Relaxed structures from a DFT study of PH2 adsorbed on Ir(111)

They can include metastable forms and reference structures, such as a clean host or a free molecule. Learned potentials proposed many of the starting structures, and made any amorphous part.

A slab (H2Ir96P), relaxed in rev-vdW-DF2 with the first 64 atoms held:
99
Lattice="10.9144 0 0 -5.4572 9.4522 0 0 0 27.5" pbc="T T F"
Ir 1.364 0.788 6
Ir 4.093 0.788 6
Ir 6.822 0.788 6
Ir 9.55 0.788 6
Ir 0 3.151 6
Ir 2.729 3.151 6
Ir 5.457 3.151 6
Ir 8.186 3.151 6
Ir -1.364 5.514 6
Ir 1.364 5.514 6
Ir 4.093 5.514 6
Ir 6.822 5.514 6
Ir -2.729 7.877 6
Ir 0 7.877 6
Ir 2.729 7.877 6
Ir 5.457 7.877 6
Ir 0 0 8.228
Ir 2.729 0 8.228
Ir 5.457 0 8.228
Ir 8.186 0 8.228
Ir -1.364 2.363 8.228
Ir 1.364 2.363 8.228
Ir 4.093 2.363 8.228
Ir 6.822 2.363 8.228
Ir -2.729 4.726 8.228
Ir 0 4.726 8.228
Ir 2.729 4.726 8.228
Ir 5.457 4.726 8.228
Ir -4.093 7.089 8.228
Ir -1.364 7.089 8.228
Ir 1.364 7.089 8.228
Ir 4.093 7.089 8.228
Ir 0 1.575 10.456
Ir 2.729 1.575 10.456
Ir 5.457 1.575 10.456
Ir 8.186 1.575 10.456
Ir -1.364 3.938 10.456
Ir 1.364 3.938 10.456
Ir 4.093 3.938 10.456
Ir 6.822 3.938 10.456
Ir -2.729 6.301 10.456
Ir 0 6.301 10.456
Ir 2.729 6.301 10.456
Ir 5.457 6.301 10.456
Ir -4.093 8.665 10.456
Ir -1.364 8.665 10.456
Ir 1.364 8.665 10.456
Ir 4.093 8.665 10.456
Ir 1.364 0.788 12.684
Ir 4.093 0.788 12.684
Ir 6.822 0.788 12.684
Ir 9.55 0.788 12.684
Ir 0 3.151 12.684
Ir 2.729 3.151 12.684
Ir 5.457 3.151 12.684
Ir 8.186 3.151 12.684
Ir -1.364 5.514 12.684
Ir 1.364 5.514 12.684
Ir 4.093 5.514 12.684
Ir 6.822 5.514 12.684
Ir -2.729 7.877 12.684
Ir 0 7.877 12.684
Ir 2.729 7.877 12.684
Ir 5.457 7.877 12.684
Ir 0.005 0.007 14.895
Ir 2.732 0 14.903
Ir 8.192 0 14.9
Ir -1.353 2.373 14.914
Ir 1.367 2.373 14.909
Ir 4.094 2.361 14.898
Ir 6.831 2.361 14.898
Ir -2.718 4.721 14.909
Ir 0.003 4.717 14.914
Ir 2.723 4.716 14.907
Ir 5.461 4.719 14.911
Ir -4.089 7.081 14.9
Ir -1.36 7.078 14.898
Ir 1.369 7.075 14.9
Ir 4.095 7.078 14.898
Ir 0.005 9.449 14.896
Ir 0.013 1.519 17.071
Ir 2.756 1.551 17.086
Ir 5.47 1.566 17.081
Ir 8.184 1.553 17.081
Ir 4.11 3.928 17.084
Ir 6.829 3.924 17.082
Ir -2.729 6.306 17.079
Ir 0.008 6.349 17.078
Ir 2.749 6.302 17.076
Ir 5.466 6.295 17.083
Ir -4.082 8.652 17.079
Ir -1.351 8.659 17.078
Ir 1.381 8.659 17.081
Ir 4.106 8.651 17.081
Ir -1.395 3.932 17.199
Ir 1.422 3.926 17.199
P 0.014 3.921 18.991
H 0.012 2.83 19.904
H 0.014 5.019 19.898

A slab (H2Ir96P), relaxed in rev-vdW-DF2 with the first 64 atoms held:
99
Lattice="10.9144 0 0 -5.4572 9.4522 0 0 0 27.5" pbc="T T F"
Ir 1.364 0.788 6
Ir 4.093 0.788 6
Ir 6.822 0.788 6
Ir 9.55 0.788 6
Ir 0 3.151 6
Ir 2.729 3.151 6
Ir 5.457 3.151 6
Ir 8.186 3.151 6
Ir -1.364 5.514 6
Ir 1.364 5.514 6
Ir 4.093 5.514 6
Ir 6.822 5.514 6
Ir -2.729 7.877 6
Ir 0 7.877 6
Ir 2.729 7.877 6
Ir 5.457 7.877 6
Ir 0 0 8.228
Ir 2.729 0 8.228
Ir 5.457 0 8.228
Ir 8.186 0 8.228
Ir -1.364 2.363 8.228
Ir 1.364 2.363 8.228
Ir 4.093 2.363 8.228
Ir 6.822 2.363 8.228
Ir -2.729 4.726 8.228
Ir 0 4.726 8.228
Ir 2.729 4.726 8.228
Ir 5.457 4.726 8.228
Ir -4.093 7.089 8.228
Ir -1.364 7.089 8.228
Ir 1.364 7.089 8.228
Ir 4.093 7.089 8.228
Ir 0 1.575 10.456
Ir 2.729 1.575 10.456
Ir 5.457 1.575 10.456
Ir 8.186 1.575 10.456
Ir -1.364 3.938 10.456
Ir 1.364 3.938 10.456
Ir 4.093 3.938 10.456
Ir 6.822 3.938 10.456
Ir -2.729 6.301 10.456
Ir 0 6.301 10.456
Ir 2.729 6.301 10.456
Ir 5.457 6.301 10.456
Ir -4.093 8.665 10.456
Ir -1.364 8.665 10.456
Ir 1.364 8.665 10.456
Ir 4.093 8.665 10.456
Ir 1.364 0.788 12.684
Ir 4.093 0.788 12.684
Ir 6.822 0.788 12.684
Ir 9.55 0.788 12.684
Ir 0 3.151 12.684
Ir 2.729 3.151 12.684
Ir 5.457 3.151 12.684
Ir 8.186 3.151 12.684
Ir -1.364 5.514 12.684
Ir 1.364 5.514 12.684
Ir 4.093 5.514 12.684
Ir 6.822 5.514 12.684
Ir -2.729 7.877 12.684
Ir 0 7.877 12.684
Ir 2.729 7.877 12.684
Ir 5.457 7.877 12.684
Ir 5.467 0.01 14.913
Ir 8.188 0.01 14.91
Ir 1.367 2.356 14.912
Ir 4.102 2.358 14.908
Ir 6.824 2.353 14.914
Ir 9.543 2.352 14.909
Ir 0.001 4.715 14.898
Ir 2.731 4.718 14.9
Ir 5.461 4.716 14.898
Ir 8.189 4.712 14.9
Ir -4.088 7.086 14.896
Ir -1.358 7.089 14.9
Ir 1.369 7.096 14.895
Ir 4.096 7.089 14.903
Ir -5.456 9.449 14.898
Ir -2.72 9.45 14.898
Ir 0.019 1.565 17.085
Ir 2.737 1.561 17.082
Ir -1.344 3.939 17.077
Ir 1.373 3.932 17.084
Ir 4.092 3.943 17.078
Ir 6.829 3.986 17.078
Ir -2.712 6.296 17.082
Ir 0.013 6.287 17.081
Ir 2.74 6.288 17.08
Ir 5.47 6.295 17.079
Ir -1.366 8.642 17.082
Ir 1.376 8.608 17.07
Ir 4.12 8.64 17.086
Ir -4.08 8.655 17.081
Ir 5.425 1.569 17.2
Ir 8.244 1.562 17.199
P 6.838 1.565 18.991
H 6.838 0.477 19.908
H 6.834 2.665 19.893
